Relaxed structures from a DFT study of the etch step (*O)2SiF2 + FNO(g) → (*O)SiF3 + *ONO (FNO breaking the Si-O back bond; once the site has reacted with 1 HF) on α-cristobalite SiO2(101) with 4.9 single silanols per nm²

They can include metastable forms, forms that only their symmetry keeps from distorting, and reference structures, such as a clean host or a free molecule. Many lattices were held, and may come from another functional. Learned potentials proposed many of the starting structures, and made any amorphous part.

A slab (3 F, 16 H, 1 N, 64 O and 32 Si atoms), relaxed in r2SCAN+rVV10 with the first 40 atoms held:
116
Lattice="12.8567 0 0 -2.0524 12.6918 0 0 0 25" pbc="T T F"
H 7.08 2.814 6
H 3.353 5.987 6
H -0.375 9.16 6
H 8.755 12.333 6
H 1.73 0.184 6.474
H 10.859 3.357 6.474
H 7.132 6.53 6.474
H 3.405 9.703 6.474
O 5.86 1.102 7.332
O 2.133 4.275 7.332
O 11.262 7.448 7.332
O 7.535 10.621 7.332
Si 6.589 2.542 7.355
Si 2.862 5.715 7.355
Si -0.866 8.888 7.355
Si 8.264 12.061 7.355
Si 2.254 0.295 7.843
O 9.267 0.518 7.774
Si 11.383 3.467 7.843
O 5.539 3.691 7.774
Si 7.656 6.64 7.843
O 1.812 6.864 7.774
Si 3.929 9.813 7.843
O 10.941 10.037 7.774
O 0 2.816 7.898
O 9.129 5.989 7.898
O 5.402 9.162 7.898
O 1.675 12.335 7.898
Si 5.232 0.017 8.345
O 2.383 1.84 8.29
Si 1.505 3.19 8.345
O 11.512 5.013 8.29
Si 10.634 6.363 8.345
O 7.785 8.186 8.29
Si 6.907 9.536 8.345
O 4.058 11.358 8.29
O 7.806 2.577 8.414
O 4.078 5.75 8.414
O 0.351 8.923 8.414
O 9.481 12.096 8.414
Si 9.103 1.718 8.851
O 10.41 2.67 8.87
Si 5.378 4.891 8.858
O 6.682 5.843 8.865
Si 1.65 8.064 8.852
O 2.952 9.022 8.867
Si 10.778 11.238 8.85
O -0.771 12.191 8.866
O 1.562 3.914 9.78
O 10.66 7.015 9.819
O 6.928 10.162 9.827
O 5.227 0.633 9.85
O 1.446 7.478 10.344
O 10.565 10.67 10.344
O 8.905 1.143 10.357
O 5.201 4.294 10.355
O 0.381 2.109 11.188
Si 0.952 3.621 11.232
O 9.218 5.341 11.221
Si 4.547 0.411 11.288
Si 10 6.762 11.265
O 5.606 8.399 11.267
Si 6.258 9.884 11.274
O 1.759 11.672 11.336
O -0.183 4.71 11.593
O 8.984 7.959 11.626
O 5.068 10.917 11.596
O 3.521 1.599 11.663
Si 9.581 1.373 11.805
O 11.083 0.814 11.856
Si 5.718 4.469 11.885
Si 1.964 7.629 11.872
Si -1.751 10.821 11.862
H 5.254 11.812 11.905
O 3.444 7.017 12.036
O -0.296 10.138 12.003
O 7.197 3.85 12.091
O 9.615 2.927 12.223
Si 12.603 1.103 12.29
O 2.134 3.77 12.323
Si 8.731 4.278 12.349
O 5.814 6.015 12.307
O 2.065 9.183 12.31
O -1.543 12.375 12.274
O 5.811 0.484 12.392
O 11.179 6.753 12.376
Si 4.977 7.399 12.381
O 7.463 10.007 12.359
Si 1.221 10.551 12.379
Si -0.38 5.856 12.732
Si 3.339 2.791 12.76
O 0.923 6.813 12.813
Si 8.754 9.11 12.75
O 10.063 10.061 12.831
O 8.746 0.481 12.886
O 4.71 3.639 12.852
N 5.413 0.905 13.722
O -0.157 1.82 13.751
O 8.929 4.941 13.821
O 1.366 11.243 13.848
O 5.047 8.045 13.861
H 0.733 1.824 14.142
O -0.744 5.139 14.149
O 2.809 2.185 14.181
H 9.833 4.922 14.169
H 5.91 8.31 14.202
O 8.387 8.425 14.178
H -0.408 4.245 14.285
H 8.708 7.531 14.342
Si 7.002 12.541 14.329
F 8.464 11.973 14.416
O 6.295 0.865 14.478
H 3.322 1.448 14.528
H 1.509 10.655 14.594
F 6.003 11.374 14.635
F 8.935 0.938 15.452

A slab (3 F, 16 H, 1 N, 64 O and 32 Si atoms), relaxed in r2SCAN+rVV10 with the first 40 atoms held:
116
Lattice="12.8567 0 0 -2.0524 12.6918 0 0 0 25" pbc="T T F"
H 7.08 2.814 6
H 3.353 5.987 6
H -0.375 9.16 6
H 8.755 12.333 6
H 1.73 0.184 6.474
H 10.859 3.357 6.474
H 7.132 6.53 6.474
H 3.405 9.703 6.474
O 5.86 1.102 7.332
O 2.133 4.275 7.332
O 11.262 7.448 7.332
O 7.535 10.621 7.332
Si 6.589 2.542 7.355
Si 2.862 5.715 7.355
Si -0.866 8.888 7.355
Si 8.264 12.061 7.355
Si 2.254 0.295 7.843
O 9.267 0.518 7.774
Si 11.383 3.467 7.843
O 5.539 3.691 7.774
Si 7.656 6.64 7.843
O 1.812 6.864 7.774
Si 3.929 9.813 7.843
O 10.941 10.037 7.774
O 0 2.816 7.898
O 9.129 5.989 7.898
O 5.402 9.162 7.898
O 1.675 12.335 7.898
Si 5.232 0.017 8.345
O 2.383 1.84 8.29
Si 1.505 3.19 8.345
O 11.512 5.013 8.29
Si 10.634 6.363 8.345
O 7.785 8.186 8.29
Si 6.907 9.536 8.345
O 4.058 11.358 8.29
O 7.806 2.577 8.414
O 4.078 5.75 8.414
O 0.351 8.923 8.414
O 9.481 12.096 8.414
Si 10.779 11.239 8.847
Si 9.104 1.716 8.852
O 10.409 2.67 8.87
Si 5.376 4.891 8.858
O 6.683 5.842 8.866
Si 1.649 8.064 8.85
O 2.952 9.022 8.867
O -0.77 12.191 8.866
O 1.571 3.911 9.78
O 10.646 6.999 9.828
O 6.93 10.171 9.826
O 5.239 0.631 9.85
O 1.437 7.484 10.342
O 10.573 10.662 10.337
O 8.913 1.125 10.353
O 5.184 4.306 10.357
O 0.395 2.091 11.173
Si 0.969 3.601 11.233
O 5.648 8.342 11.218
Si 4.574 0.383 11.29
O 9.267 5.313 11.284
Si 10.03 6.744 11.298
Si 6.3 9.828 11.275
O 1.824 11.626 11.329
O -0.162 4.685 11.609
O 3.528 1.547 11.678
O 9.01 7.933 11.678
O 5.084 10.81 11.679
O 11.103 0.782 11.839
Si 9.598 1.337 11.8
Si -1.717 10.809 11.845
Si 5.725 4.434 11.882
Si 1.984 7.606 11.861
H 5.25 11.726 11.934
O 7.205 3.807 12.023
O 3.472 6.997 11.971
O -0.262 10.116 11.964
O 9.618 2.883 12.235
Si 12.622 1.08 12.274
O 2.157 3.733 12.32
Si 5.005 7.363 12.341
O 2.096 9.153 12.334
O -1.503 12.363 12.254
O 5.843 0.453 12.387
Si 8.726 4.231 12.367
O 5.813 5.969 12.361
O 11.237 6.75 12.375
O 7.495 9.942 12.364
Si 1.247 10.524 12.367
Si -0.342 5.835 12.747
Si 3.353 2.749 12.765
O 4.732 3.585 12.847
O 0.974 6.779 12.816
Si 8.815 9.098 12.799
O 10.114 10.061 12.83
O 8.773 0.419 12.872
N 5.448 0.883 13.721
O -0.149 1.794 13.736
O 5.194 8.015 13.819
O 1.369 11.24 13.828
O 8.798 4.826 13.868
H 4.981 8.947 13.934
H 0.738 1.803 14.134
O 2.824 2.154 14.19
H 9.665 5.039 14.234
O -0.682 5.13 14.171
H -0.432 4.203 14.271
O 8.647 8.499 14.288
Si 7.024 12.476 14.314
F 8.482 11.906 14.408
O 6.329 0.835 14.476
H 3.335 1.415 14.538
H 7.837 8.013 14.475
H 1.205 10.697 14.603
F 6.014 11.309 14.609
F 8.947 0.859 15.448

A slab (3 F, 16 H, 1 N, 64 O and 32 Si atoms), relaxed in r2SCAN+rVV10 with the first 40 atoms held:
116
Lattice="12.8567 0 0 -2.0524 12.6918 0 0 0 25" pbc="T T F"
H 7.08 2.814 6
H 3.353 5.987 6
H -0.375 9.16 6
H 8.755 12.333 6
H 1.73 0.184 6.474
H 10.859 3.357 6.474
H 7.132 6.53 6.474
H 3.405 9.703 6.474
O 5.86 1.102 7.332
O 2.133 4.275 7.332
O 11.262 7.448 7.332
O 7.535 10.621 7.332
Si 6.589 2.542 7.355
Si 2.862 5.715 7.355
Si -0.866 8.888 7.355
Si 8.264 12.061 7.355
Si 2.254 0.295 7.843
O 9.267 0.518 7.774
Si 11.383 3.467 7.843
O 5.539 3.691 7.774
Si 7.656 6.64 7.843
O 1.812 6.864 7.774
Si 3.929 9.813 7.843
O 10.941 10.037 7.774
O 0 2.816 7.898
O 9.129 5.989 7.898
O 5.402 9.162 7.898
O 1.675 12.335 7.898
Si 5.232 0.017 8.345
O 2.383 1.84 8.29
Si 1.505 3.19 8.345
O 11.512 5.013 8.29
Si 10.634 6.363 8.345
O 7.785 8.186 8.29
Si 6.907 9.536 8.345
O 4.058 11.358 8.29
O 7.806 2.577 8.414
O 4.078 5.75 8.414
O 0.351 8.923 8.414
O 9.481 12.096 8.414
Si 10.78 11.24 8.845
Si 9.104 1.716 8.851
O 10.409 2.671 8.869
Si 5.376 4.89 8.856
O 6.682 5.842 8.866
Si 1.651 8.064 8.852
O 2.952 9.023 8.867
O -0.771 12.193 8.866
O 5.237 0.641 9.846
O 1.568 3.922 9.776
O 10.626 7.004 9.83
O 6.934 10.165 9.825
O 5.187 4.282 10.346
O 1.452 7.479 10.344
O 10.582 10.666 10.338
O 8.92 1.119 10.351
O 0.365 2.136 11.178
Si 0.959 3.637 11.23
Si 4.563 0.415 11.284
O 9.243 5.349 11.316
Si 10.016 6.771 11.307
O 5.644 8.383 11.267
Si 6.278 9.874 11.276
O 1.792 11.669 11.329
O -0.161 4.735 11.599
O 5.079 10.895 11.609
O 3.526 1.591 11.662
O 9.004 7.969 11.698
Si 9.604 1.349 11.796
Si -1.704 10.847 11.84
O 11.105 0.779 11.859
Si 5.734 4.441 11.867
Si 1.995 7.627 11.864
H 5.263 11.797 11.895
O 7.205 3.795 12.028
O 3.475 7.01 12.006
O -0.26 10.143 11.986
O 9.636 2.903 12.197
O -1.479 12.403 12.227
Si 12.623 1.107 12.275
O 2.145 3.766 12.319
O 5.846 5.987 12.286
O 2.106 9.182 12.3
O 5.832 0.497 12.384
Si 8.723 4.233 12.374
O 11.231 6.79 12.376
Si 5.01 7.369 12.365
O 7.488 10.012 12.353
Si 1.258 10.547 12.37
Si -0.345 5.877 12.743
Si 3.349 2.787 12.757
O 4.724 3.627 12.848
O 0.968 6.822 12.823
Si 8.805 9.164 12.773
O 10.102 10.131 12.831
O 8.769 0.455 12.88
N 5.435 0.926 13.709
O -0.139 1.799 13.747
O 1.396 11.229 13.845
O 8.8 4.777 13.893
O 5.075 8 13.854
H 0.756 1.825 14.126
O 2.818 2.182 14.179
H 9.665 5.018 14.246
O -0.694 5.169 14.164
H 5.948 8.148 14.235
O 8.547 8.497 14.234
H -0.411 4.255 14.283
Si 6.983 12.528 14.332
O 6.323 0.914 14.461
H 3.332 1.445 14.525
F 8.42 11.893 14.461
H 1.599 10.638 14.575
F 5.95 11.392 14.643
H 8.788 9.025 14.999
F 8.95 0.934 15.447

A slab (3 F, 16 H, 1 N, 64 O and 32 Si atoms), relaxed in r2SCAN+rVV10 with the first 40 atoms held:
116
Lattice="12.8567 0 0 -2.0524 12.6918 0 0 0 25" pbc="T T F"
H 7.08 2.814 6
H 3.353 5.987 6
H -0.375 9.16 6
H 8.755 12.333 6
H 1.73 0.184 6.474
H 10.859 3.357 6.474
H 7.132 6.53 6.474
H 3.405 9.703 6.474
O 5.86 1.102 7.332
O 2.133 4.275 7.332
O 11.262 7.448 7.332
O 7.535 10.621 7.332
Si 6.589 2.542 7.355
Si 2.862 5.715 7.355
Si -0.866 8.888 7.355
Si 8.264 12.061 7.355
Si 2.254 0.294 7.843
O 9.266 0.518 7.774
Si 11.383 3.467 7.843
O 5.539 3.691 7.774
Si 7.656 6.64 7.843
O 1.812 6.864 7.774
Si 3.929 9.813 7.843
O 10.942 10.037 7.774
O 0 2.816 7.898
O 9.129 5.989 7.898
O 5.402 9.162 7.898
O 1.675 12.335 7.898
Si 5.232 0.017 8.345
O 2.383 1.84 8.29
Si 1.505 3.19 8.345
O 11.512 5.013 8.29
Si 10.634 6.363 8.345
O 7.785 8.186 8.29
Si 6.907 9.536 8.345
O 4.058 11.358 8.29
O 7.806 2.577 8.414
O 4.078 5.75 8.414
O 0.351 8.923 8.414
O 9.48 12.096 8.414
Si 10.778 11.238 8.85
Si 9.104 1.717 8.851
O 10.41 2.67 8.871
Si 5.378 4.891 8.858
O 6.682 5.844 8.866
Si 1.65 8.064 8.853
O 2.952 9.022 8.867
O -0.772 12.192 8.867
O 5.229 0.634 9.85
O 1.561 3.915 9.78
O 10.659 7.016 9.819
O 6.93 10.165 9.826
O 1.447 7.479 10.344
O 10.566 10.666 10.343
O 8.907 1.139 10.356
O 5.202 4.295 10.356
O 0.384 2.111 11.193
Si 0.955 3.623 11.235
O 9.221 5.343 11.226
Si 4.551 0.411 11.289
Si 10.003 6.764 11.267
O 5.615 8.398 11.267
Si 6.261 9.885 11.274
O 1.766 11.671 11.336
O -0.178 4.712 11.602
O 8.987 7.961 11.632
O 5.069 10.915 11.598
O 3.525 1.598 11.664
Si 9.587 1.37 11.802
O 11.089 0.81 11.854
Si 5.722 4.468 11.885
Si 1.968 7.63 11.871
Si -1.746 10.819 11.859
H 5.249 11.809 11.91
O 3.449 7.019 12.032
O -0.291 10.135 12
O 7.201 3.849 12.087
O 9.619 2.925 12.215
Si 12.608 1.099 12.291
O 2.14 3.771 12.322
Si 8.734 4.275 12.348
O 5.817 6.014 12.308
O 2.07 9.183 12.311
O -1.535 12.373 12.266
O 5.817 0.486 12.391
O 11.184 6.758 12.375
Si 4.982 7.399 12.38
O 7.467 10.012 12.359
Si 1.225 10.551 12.378
Si -0.376 5.862 12.735
Si 3.343 2.791 12.76
O 0.929 6.815 12.816
Si 8.757 9.116 12.752
O 10.068 10.063 12.832
O 8.752 0.48 12.886
O 4.715 3.637 12.854
N 5.421 0.913 13.722
O -0.153 1.804 13.757
O 8.931 4.928 13.825
O 1.368 11.248 13.845
O 5.049 8.046 13.86
H 0.74 1.819 14.14
O 2.811 2.185 14.181
H 9.836 4.914 14.17
O -0.75 5.158 14.157
H 5.912 8.312 14.201
O 8.384 8.439 14.182
H -0.383 4.284 14.331
Si 7.013 12.554 14.334
H 8.728 7.559 14.367
F 8.471 11.979 14.422
O 6.305 0.88 14.475
H 3.32 1.443 14.526
H 1.47 10.661 14.599
F 6.01 11.395 14.657
F 8.958 0.965 15.446
